Relaxed structures: BeCu2SnS4

In BeCu2SnS4, every Sn atom was replaced by Zr or Pb. Each began in the structure of BeCu2SnS4, and the atoms and the lattice relaxed within its symmetry.

BeCu2SnS4 (I-42m), relaxed in r2SCAN (VASP):
{"group": "I-42m", "cell": {"a": 5.23, "c": 10.713}, "sites": [["Be", "2a", 0, 0, 0], ["Cu", "4d", 0, 0.5, 0.25], ["S", "8i", 0.2245, 0.2245, 0.8745], ["Sn", "2b", 0, 0, 0.5]]}

BeCu2SnS4 (I-42m), relaxed in B3LYP (VASP):
{"group": "I-42m", "cell": {"a": 5.312, "c": 11.079}, "sites": [["Be", "2a", 0, 0, 0], ["Cu", "4d", 0, 0.5, 0.25], ["S", "8i", 0.2256, 0.2256, 0.8788], ["Sn", "2b", 0, 0, 0.5]]}

BeCu2ZrS4 (I-42m), relaxed in PBEsol (VASP):
{"group": "I-42m", "cell": {"a": 5.339, "c": 10.025}, "sites": [["Be", "2a", 0, 0, 0], ["Cu", "4d", 0, 0.5, 0.25], ["S", "8i", 0.2238, 0.2238, 0.8751], ["Zr", "2b", 0, 0, 0.5]]}

BeCu2ZrS4 (I-42m), relaxed in B3LYP (VASP):
{"group": "I-42m", "cell": {"a": 5.415, "c": 10.6}, "sites": [["Be", "2a", 0, 0, 0], ["Cu", "4d", 0, 0.5, 0.25], ["S", "8i", 0.2261, 0.2261, 0.8802], ["Zr", "2b", 0, 0, 0.5]]}

BeCu2PbS4 (I-42m), relaxed in PBEsol (VASP):
{"group": "I-42m", "cell": {"a": 5.349, "c": 10.428}, "sites": [["Be", "2a", 0, 0, 0], ["Cu", "4d", 0, 0.5, 0.25], ["Pb", "2b", 0, 0, 0.5], ["S", "8i", 0.2079, 0.2079, 0.8663]]}
